Relaxed structures: Hf2CoSi2

Films of Hf2CoSi2 with (010) faces were cut to different thicknesses. Each has the bulk's composition, and bare surfaces. Indices refer to the conventional cell of the ordered crystal (C2/m). The in-plane lattice was held at the bulk's, and all atoms relaxed.

The (010) surface of Hf2CoSi2 (C2/m), 3.8 Å film, relaxed in r2SCAN:
20
Lattice="9.3141 -0.0147 0 -4.6685 8.5786 0 0 0 14.9175" pbc="T T F"
Si -0.111 1.274 6.164
Si 4.757 7.29 6.164
Si 3.418 0.102 6.353
Si 1.228 8.461 6.353
Co 7.007 1.972 6.736
Hf -0.828 4.243 6.733
Hf 5.474 4.32 6.733
Co -2.362 6.592 6.736
Hf 2.15 2.663 6.815
Hf 2.495 5.901 6.815
Hf 4.83 1.612 8.102
Hf -0.184 6.952 8.102
Hf 7.808 0.031 8.185
Co -0.027 2.303 8.181
Co 4.673 6.261 8.181
Hf -3.163 8.533 8.185
Si 3.562 4.172 8.564
Si 1.084 4.392 8.564
Si 7.091 3.001 8.753
Si -2.446 5.563 8.753

The (010) surface of Hf2CoSi2 (C2/m), 3.8 Å film, relaxed in PBEsol:
20
Lattice="9.2717 0.0021 0 -4.6318 8.5267 0 0 0 14.9175" pbc="T T F"
Si -0.104 1.269 6.162
Si 4.744 7.259 6.162
Si 3.388 0.113 6.33
Si 1.252 8.415 6.33
Co 6.978 1.977 6.73
Hf -0.814 4.228 6.737
Hf 5.454 4.301 6.737
Co -2.338 6.552 6.73
Hf 2.151 2.652 6.843
Hf 2.489 5.877 6.843
Hf 4.805 1.614 8.075
Hf -0.165 6.915 8.075
Hf 7.77 0.038 8.181
Co -0.022 2.289 8.188
Co 4.662 6.24 8.188
Hf -3.13 8.491 8.181
Si 3.568 4.152 8.588
Si 1.072 4.377 8.588
Si 7.06 2.996 8.755
Si -2.42 5.533 8.755

The (010) surface of Hf2CoSi2 (C2/m), 5.8 Å film, relaxed in r2SCAN:
30
Lattice="9.3141 -0.0147 0 -4.6685 8.5786 0 0 0 16.835" pbc="T T F"
Si -0.101 1.27 6.354
Si 4.747 7.294 6.354
Si 5.858 0.011 6.467
Hf -0.722 4.186 6.533
Hf 5.368 4.378 6.533
Si -1.212 8.553 6.467
Co 7.07 1.952 6.595
Hf 2.212 2.691 6.635
Hf 2.433 5.873 6.635
Co -2.424 6.612 6.595
Hf 7.715 -0.009 8.418
Hf 4.622 1.604 8.418
Co -0.157 2.386 8.418
Si 6.903 3.035 8.418
Si 3.539 4.15 8.418
Si 1.107 4.414 8.418
Si -2.258 5.529 8.418
Co 4.803 6.178 8.418
Hf 0.023 6.96 8.418
Hf -3.07 8.573 8.418
Co 7.07 1.952 10.24
Hf 2.212 2.691 10.2
Hf 2.433 5.873 10.2
Co -2.424 6.612 10.24
Hf -0.722 4.186 10.302
Hf 5.368 4.378 10.302
Si 5.858 0.011 10.368
Si -1.212 8.553 10.368
Si -0.101 1.27 10.482
Si 4.747 7.294 10.482

The (010) surface of Hf2CoSi2 (C2/m), 5.8 Å film, relaxed in PBEsol:
30
Lattice="9.2717 0.0021 0 -4.6318 8.5267 0 0 0 16.835" pbc="T T F"
Si -0.106 1.271 6.353
Si 4.746 7.257 6.353
Si 5.838 0.002 6.481
Hf -0.717 4.179 6.543
Hf 5.357 4.35 6.543
Si -1.198 8.526 6.481
Co 7.016 1.958 6.584
Co -2.376 6.57 6.584
Hf 2.208 2.665 6.662
Hf 2.432 5.864 6.662
Hf 7.688 0.008 8.418
Hf 4.616 1.608 8.418
Co -0.137 2.363 8.418
Si 6.885 3.032 8.418
Si 3.533 4.141 8.418
Si 1.107 4.388 8.418
Si -2.245 5.497 8.418
Co 4.777 6.166 8.418
Hf 0.024 6.921 8.418
Hf -3.048 8.52 8.418
Hf 2.208 2.665 10.173
Hf 2.432 5.864 10.173
Co 7.016 1.958 10.251
Hf -0.717 4.179 10.292
Hf 5.357 4.35 10.292
Co -2.376 6.57 10.251
Si 5.838 0.002 10.354
Si -1.198 8.526 10.354
Si -0.106 1.271 10.482
Si 4.746 7.257 10.482

The (010) surface of Hf2CoSi2 (C2/m), 7.7 Å film, relaxed in r2SCAN:
40
Lattice="9.3141 -0.0147 0 -4.6685 8.5786 0 0 0 18.7526" pbc="T T F"
Si -0.202 1.256 6.18
Si 4.847 7.308 6.18
Si 5.84 0.024 6.392
Si -1.194 8.54 6.392
Hf -0.799 4.301 6.59
Hf 5.445 4.262 6.59
Co 7.009 1.991 6.665
Hf 2.13 2.642 6.705
Hf 2.516 5.922 6.705
Co -2.364 6.573 6.665
Co 0.034 2.386 8.231
Co 4.611 6.178 8.231
Hf 1.63 -0.002 8.335
Hf 7.684 -0.013 8.335
Hf 4.727 1.598 8.414
Si 3.555 4.103 8.441
Si 1.091 4.461 8.441
Hf -0.082 6.966 8.414
Si 7.042 3.015 8.564
Si -2.396 5.549 8.564
Si -0.062 1.26 10.189
Si 4.708 7.304 10.189
Si 3.425 0.172 10.312
Hf 2.253 2.676 10.338
Hf 2.393 5.888 10.338
Si 1.221 8.392 10.312
Hf -0.704 4.287 10.417
Hf 5.35 4.277 10.417
Co 6.945 1.889 10.521
Co -2.3 6.675 10.521
Hf 4.85 1.633 12.048
Hf -0.204 6.931 12.048
Co -0.029 2.283 12.087
Co 4.675 6.28 12.087
Hf 1.535 0.012 12.163
Hf 3.111 8.552 12.163
Si 1.14 4.251 12.361
Si 3.506 4.313 12.361
Si 7.182 3.019 12.573
Si -2.536 5.545 12.573

The (010) surface of Hf2CoSi2 (C2/m), 7.7 Å film, relaxed in PBEsol:
40
Lattice="9.2717 0.0021 0 -4.6318 8.5267 0 0 0 18.7526" pbc="T T F"
Si -0.192 1.254 6.192
Si 4.832 7.274 6.192
Si 5.822 0.021 6.399
Si -1.182 8.508 6.399
Hf 5.426 4.239 6.601
Hf -0.786 4.289 6.601
Co 6.973 1.994 6.665
Hf 2.138 2.632 6.727
Hf 2.502 5.897 6.727
Co -2.333 6.535 6.665
Co 0.039 2.381 8.237
Co 4.601 6.148 8.237
Hf 1.616 0.003 8.332
Hf 3.024 8.526 8.332
Hf 4.713 1.598 8.409
Hf -0.073 6.931 8.409
Si 3.55 4.084 8.457
Si 1.09 4.444 8.457
Si 7.017 3.012 8.57
Si -2.378 5.517 8.57
Si -0.062 1.253 10.182
Si 4.702 7.275 10.182
Si 3.406 0.181 10.296
Hf 2.242 2.668 10.344
Hf 2.397 5.861 10.344
Si 1.234 8.348 10.296
Hf -0.7 4.266 10.421
Hf 5.34 4.262 10.421
Co 6.916 1.885 10.515
Co -2.277 6.644 10.515
Hf 4.818 1.634 12.026
Hf -0.178 6.895 12.026
Co -0.018 2.271 12.087
Co 4.658 6.257 12.087
Hf 1.53 0.026 12.152
Hf 3.11 8.503 12.152
Si 1.134 4.245 12.354
Si 3.506 4.284 12.354
Si 7.148 3.011 12.561
Si -2.508 5.518 12.561
